Relaxed structures: P-3m1 SrMg2As2(0001) on Cm ScAl3N4(010) [wurtzite (11-20)]

7 cells of SrMg2As2(0001) on 2 of ScAl3N4(010), with [1-540] along [001]; the film is strained by +0.2% and −4.0% in the plane and +1.2% along its normal. The learned potential PET-MAD placed the film on the substrate, for up to three pairs of terminations. DFT then relaxed up to 6 Å on each side of the interface, with the rest of the substrate held and the rest of the film rigid, and the same atoms of each slab alone.

The interface (72 Al, 42 As, 42 Mg, 96 N, 24 Sc and 21 Sr atoms), relaxed in r2SCAN+rVV10:
297
Lattice="-11.1839 0 0 -5.5923 -10.1111 0 0 0 53.76" pbc="T T F"
Sc -8.468 -5.122 6.83
Sc -2.876 -5.122 6.83
N -6.631 -0.705 6.911
N -1.039 -0.705 6.911
N -12.135 -5.64 7.113
N -6.543 -5.64 7.113
N -13.919 -8.177 7.196
N -8.327 -8.177 7.196
N -8.405 -3.184 7.191
N -2.813 -3.184 7.191
Al -13.763 -9.981 7.28
Al -8.171 -9.981 7.28
Al -12.369 -2.451 7.314
Al -6.777 -2.451 7.314
Al -12.293 -7.402 7.407
Al -6.701 -7.402 7.407
N -9.457 -5.697 8.524
N -3.865 -5.697 8.524
Sc -11.158 -0.051 8.506
Sc -5.566 -0.051 8.506
Al -11.202 -5.015 8.603
Al -5.61 -5.015 8.603
Al -9.316 -2.51 8.646
Al -3.724 -2.51 8.646
N -9.179 -0.597 8.644
N -3.587 -0.597 8.644
N -11.178 -8.078 8.701
N -5.586 -8.078 8.701
Al -14.947 -7.564 8.651
Al -9.355 -7.564 8.651
N -11.183 -3.051 8.658
N -5.591 -3.051 8.658
N -12.001 -5.588 10.247
N -6.409 -5.588 10.247
Sc -8.412 -5.071 10.182
Sc -2.82 -5.071 10.182
N -6.603 -0.631 10.182
N -1.012 -0.631 10.182
Al -13.936 -10.076 10.25
Al -8.344 -10.076 10.25
N -13.956 -8.103 10.255
N -8.364 -8.103 10.255
Al -12.09 -7.496 10.292
Al -6.498 -7.496 10.292
N -8.4 -2.994 10.27
N -2.808 -2.994 10.27
Al -12.14 -2.508 10.276
Al -6.548 -2.508 10.276
N -11.182 -8.033 11.836
N -5.59 -8.033 11.836
Al -14.914 -7.567 11.836
Al -9.322 -7.567 11.836
N -9.426 -5.697 11.836
N -3.834 -5.697 11.836
Al -11.147 -5.003 11.836
Al -5.555 -5.003 11.836
N -11.145 -3.044 11.836
N -5.553 -3.044 11.836
Al -9.278 -2.43 11.836
Al -3.686 -2.43 11.836
N -9.187 -0.528 11.836
N -3.595 -0.528 11.836
Sc -11.183 -0.002 11.836
Sc -5.591 -0.002 11.836
Al -13.943 -10.059 13.437
Al -8.351 -10.059 13.437
N -13.941 -8.099 13.437
N -8.349 -8.099 13.437
Al -12.074 -7.486 13.437
Al -6.482 -7.486 13.437
N -11.983 -5.584 13.437
N -6.391 -5.584 13.437
Sc -13.979 -5.057 13.437
Sc -8.387 -5.057 13.437
N -8.386 -2.977 13.437
N -2.794 -2.977 13.437
Al -12.117 -2.511 13.437
Al -6.525 -2.511 13.437
N -6.63 -0.641 13.437
N -1.038 -0.641 13.437
N -11.182 -8.033 15.037
N -5.59 -8.033 15.037
Al -14.914 -7.567 15.037
Al -9.322 -7.567 15.037
N -9.426 -5.697 15.037
N -3.834 -5.697 15.037
Al -11.147 -5.003 15.037
Al -5.555 -5.003 15.037
N -11.145 -3.044 15.037
N -5.553 -3.044 15.037
Al -9.278 -2.43 15.037
Al -3.686 -2.43 15.037
N -9.187 -0.528 15.037
N -3.595 -0.528 15.037
Sc -11.183 -0.002 15.037
Sc -5.591 -0.002 15.037
Al -13.943 -10.059 16.638
Al -8.351 -10.059 16.638
N -13.941 -8.099 16.638
N -8.349 -8.099 16.638
Al -12.074 -7.486 16.638
Al -6.482 -7.486 16.638
N -11.983 -5.584 16.638
N -6.391 -5.584 16.638
Sc -13.979 -5.057 16.638
Sc -8.387 -5.057 16.638
N -8.386 -2.977 16.638
N -2.794 -2.977 16.638
Al -12.117 -2.511 16.638
Al -6.525 -2.511 16.638
N -6.63 -0.641 16.638
N -1.038 -0.641 16.638
N -11.182 -8.033 18.239
N -5.59 -8.033 18.239
Al -14.914 -7.567 18.239
Al -9.322 -7.567 18.239
N -9.426 -5.697 18.239
N -3.834 -5.697 18.239
Al -11.147 -5.003 18.239
Al -5.555 -5.003 18.239
N -11.145 -3.044 18.239
N -5.553 -3.044 18.239
Al -9.278 -2.43 18.239
Al -3.686 -2.43 18.239
N -9.187 -0.528 18.239
N -3.595 -0.528 18.239
Sc -11.183 -0.002 18.239
Sc -5.591 -0.002 18.239
Al -8.335 -10.077 19.843
Al -13.956 -10.045 19.835
N -13.951 -8.081 19.845
N -8.352 -8.108 19.822
Al -12.078 -7.493 19.829
Al -6.488 -7.496 19.823
N -6.404 -5.591 19.829
N -8.387 -2.991 19.819
N -2.781 -2.997 19.823
Al -12.114 -2.509 19.844
Al -6.533 -2.496 19.804
N -6.631 -0.62 19.846
N -11.98 -5.589 19.857
Sc -13.979 -5.07 19.856
Sc -8.397 -5.072 19.866
N -1.003 -0.629 19.891
N -11.188 -8.06 21.404
N -5.609 -8.04 21.409
Al -9.33 -7.59 21.397
Al -14.955 -7.534 21.416
Al -5.573 -4.988 21.424
N -11.156 -3.062 21.442
N -5.564 -3.033 21.362
Al -3.682 -2.471 21.419
Al -9.305 -2.433 21.375
N -3.559 -0.577 21.438
N -9.245 -0.523 21.398
N -9.413 -5.715 21.498
N -3.833 -5.66 21.487
Al -11.151 -5.037 21.474
Sc -5.565 -0.022 21.462
Sc -0.042 -0.011 21.574
Al -6.566 -2.459 22.916
Al -14.018 -10.01 22.992
N -8.344 -8.205 22.96
N -13.994 -8.056 23.037
Al -12.11 -7.58 23.014
Al -6.518 -7.502 22.997
N -6.448 -5.58 23.017
N -8.396 -2.997 22.968
N -2.753 -3.028 23.026
N -6.723 -0.597 22.999
N -11.97 -5.682 23.105
Sc -13.977 -5.094 23.149
Sc -8.412 -5.085 23.148
Al -12.104 -2.573 23.079
Al -2.748 -0.035 23.066
N -1 -0.702 23.288
Al -9.457 -2.34 24.323
Al -9.497 -7.764 24.364
N -5.525 -2.885 24.362
N -11.248 -8.283 24.512
N -5.598 -8.149 24.47
Al -15.07 -7.467 24.514
Al -5.636 -4.712 24.511
N -11.032 -3.267 24.522
Al -3.765 -2.419 24.504
N -9.311 -0.532 24.517
Al -10.98 -5.156 24.619
N -3.717 -0.55 24.566
N -9.338 -5.984 24.71
N -4.011 -5.611 24.672
Sc -5.729 -0.288 24.736
Sc -5.707 -10.108 25.004
Mg -5.975 -7.297 26.271
Mg -12.059 -7.796 26.36
Mg -8.514 -0.17 26.355
Mg -11.647 -3.145 26.512
Mg -8.723 -6.061 26.621
Mg -3.837 -5.166 26.601
Mg -3.556 -0.404 26.599
As -6.522 -4.796 27.035
As -2.932 -2.855 27.141
As -14.64 -7.682 27.178
As -7.852 -8.55 27.397
As -11.141 -5.595 27.376
As -6.117 -0.073 27.449
As -10.222 -1.421 27.646
Sr -5.409 -2.544 29.11
Sr -9.365 -3.809 29.311
Sr -1.417 -0.924 29.343
Sr -10.202 -8.187 29.372
Sr -14.147 -9.715 29.507
Sr -6.16 -6.829 29.455
Sr -13.329 -5.318 29.453
As -12.575 -7.723 31.35
As -8.581 -6.276 31.313
As -4.588 -4.844 31.303
As -11.772 -3.396 31.332
As -7.753 -1.981 31.334
As -3.805 -0.519 31.309
As -5.384 -9.176 31.364
Mg -7.81 -8.678 32.152
Mg -15 -7.233 32.152
Mg -11.005 -5.789 32.152
Mg -7.011 -4.345 32.152
Mg -3.017 -2.9 32.152
Mg -10.207 -1.456 32.152
Mg -6.212 -0.011 32.152
Mg -5.372 -9.185 34.054
Mg -12.562 -7.741 34.054
Mg -8.567 -6.296 34.054
Mg -4.573 -4.852 34.054
Mg -11.763 -3.408 34.054
Mg -7.768 -1.963 34.054
Mg -3.774 -0.519 34.054
As -7.794 -8.688 34.877
As -14.983 -7.244 34.877
As -10.989 -5.799 34.877
As -6.995 -4.355 34.877
As -3.001 -2.91 34.877
As -10.19 -1.466 34.877
As -6.196 -0.021 34.877
Sr -14.18 -9.655 36.844
Sr -10.185 -8.21 36.844
Sr -6.191 -6.766 36.844
Sr -13.381 -5.321 36.844
Sr -9.386 -3.877 36.844
Sr -5.392 -2.432 36.844
Sr -1.398 -0.988 36.844
As -5.387 -9.174 38.811
As -12.577 -7.73 38.811
As -8.583 -6.285 38.811
As -4.588 -4.841 38.811
As -11.778 -3.397 38.811
As -7.784 -1.952 38.811
As -3.789 -0.508 38.811
Mg -7.81 -8.678 39.631
Mg -15 -7.233 39.631
Mg -11.005 -5.789 39.631
Mg -7.011 -4.345 39.631
Mg -3.017 -2.9 39.631
Mg -10.207 -1.456 39.631
Mg -6.212 -0.011 39.631
Mg -5.372 -9.185 41.533
Mg -12.562 -7.741 41.533
Mg -8.567 -6.296 41.533
Mg -4.573 -4.852 41.533
Mg -11.763 -3.408 41.533
Mg -7.768 -1.963 41.533
Mg -3.774 -0.519 41.533
As -7.794 -8.688 42.356
As -14.983 -7.244 42.356
As -10.989 -5.799 42.356
As -6.995 -4.355 42.356
As -3.001 -2.91 42.356
As -10.19 -1.466 42.356
As -6.196 -0.021 42.356
Sr -14.19 -9.646 44.303
Sr -10.195 -8.202 44.303
Sr -6.201 -6.758 44.303
Sr -13.391 -5.313 44.303
Sr -9.396 -3.869 44.303
Sr -5.402 -2.424 44.303
Sr -1.408 -0.98 44.303
As -5.4 -9.172 46.334
As -12.59 -7.727 46.334
As -8.595 -6.283 46.334
As -4.601 -4.838 46.334
As -11.791 -3.394 46.334
As -7.796 -1.949 46.334
As -3.802 -0.505 46.334
Mg -7.824 -8.671 46.965
Mg -15.014 -7.227 46.965
Mg -11.02 -5.783 46.965
Mg -7.025 -4.338 46.965
Mg -3.031 -2.894 46.965
Mg -10.221 -1.449 46.965
Mg -6.226 -0.005 46.965

The strained slab of P-3m1 SrMg2As2(0001) alone (42 As, 42 Mg and 21 Sr atoms), relaxed in r2SCAN+rVV10:
105
Lattice="-11.1839 0 0 -5.5923 -10.1111 0 0 0 33.6" pbc="T T F"
Mg -5.346 -9.19 6.675
Mg -12.537 -7.745 6.676
Mg -8.543 -6.301 6.676
Mg -4.547 -4.856 6.677
Mg -11.737 -3.413 6.676
Mg -7.743 -1.968 6.676
Mg -3.749 -0.524 6.676
As -7.768 -8.693 7.314
As -14.958 -7.249 7.315
As -10.963 -5.804 7.315
As -6.969 -4.36 7.314
As -2.974 -2.915 7.316
As -10.164 -1.47 7.314
As -6.169 -0.027 7.314
Sr -14.152 -9.662 9.342
Sr -10.157 -8.217 9.34
Sr -6.163 -6.774 9.341
Sr -13.352 -5.329 9.341
Sr -9.358 -3.884 9.341
Sr -5.364 -2.439 9.341
Sr -1.37 -0.995 9.339
As -5.371 -9.177 11.288
As -12.56 -7.733 11.288
As -8.566 -6.288 11.288
As -4.572 -4.844 11.288
As -11.761 -3.399 11.288
As -7.767 -1.955 11.288
As -3.773 -0.51 11.288
Mg -7.796 -8.677 12.112
Mg -14.986 -7.233 12.112
Mg -10.992 -5.788 12.112
Mg -6.997 -4.344 12.112
Mg -3.003 -2.9 12.112
Mg -10.193 -1.455 12.112
Mg -6.199 -0.011 12.112
Mg -5.358 -9.185 14.014
Mg -12.548 -7.74 14.014
Mg -8.554 -6.296 14.014
Mg -4.559 -4.851 14.014
Mg -11.749 -3.407 14.014
Mg -7.755 -1.963 14.014
Mg -3.76 -0.518 14.014
As -7.78 -8.688 14.836
As -14.97 -7.243 14.836
As -10.975 -5.799 14.836
As -6.981 -4.354 14.836
As -2.987 -2.91 14.836
As -10.176 -1.465 14.836
As -6.182 -0.021 14.836
Sr -14.166 -9.654 16.803
Sr -10.172 -8.21 16.803
Sr -6.177 -6.765 16.803
Sr -13.367 -5.321 16.803
Sr -9.373 -3.876 16.803
Sr -5.378 -2.432 16.803
Sr -1.384 -0.987 16.803
As -5.373 -9.174 18.77
As -12.563 -7.729 18.77
As -8.569 -6.285 18.77
As -4.574 -4.84 18.77
As -11.764 -3.396 18.77
As -7.77 -1.952 18.77
As -3.776 -0.507 18.77
Mg -7.796 -8.677 19.591
Mg -14.986 -7.233 19.591
Mg -10.992 -5.788 19.591
Mg -6.997 -4.344 19.591
Mg -3.003 -2.9 19.591
Mg -10.193 -1.455 19.591
Mg -6.199 -0.011 19.591
Mg -5.358 -9.185 21.493
Mg -12.548 -7.74 21.493
Mg -8.554 -6.296 21.493
Mg -4.559 -4.851 21.493
Mg -11.749 -3.407 21.493
Mg -7.755 -1.963 21.493
Mg -3.76 -0.518 21.493
As -7.78 -8.688 22.315
As -14.97 -7.243 22.315
As -10.975 -5.799 22.315
As -6.981 -4.354 22.315
As -2.987 -2.91 22.315
As -10.176 -1.465 22.315
As -6.182 -0.021 22.315
Sr -14.176 -9.646 24.263
Sr -10.181 -8.202 24.263
Sr -6.187 -6.757 24.263
Sr -13.377 -5.313 24.263
Sr -9.383 -3.868 24.263
Sr -5.388 -2.424 24.263
Sr -1.394 -0.979 24.263
As -5.386 -9.171 26.294
As -12.576 -7.727 26.294
As -8.582 -6.282 26.294
As -4.587 -4.838 26.294
As -11.777 -3.393 26.294
As -7.783 -1.949 26.294
As -3.788 -0.504 26.294
Mg -7.811 -8.671 26.925
Mg -15 -7.227 26.925
Mg -11.006 -5.782 26.925
Mg -7.012 -4.338 26.925
Mg -3.017 -2.893 26.925
Mg -10.207 -1.449 26.925
Mg -6.213 -0.004 26.925
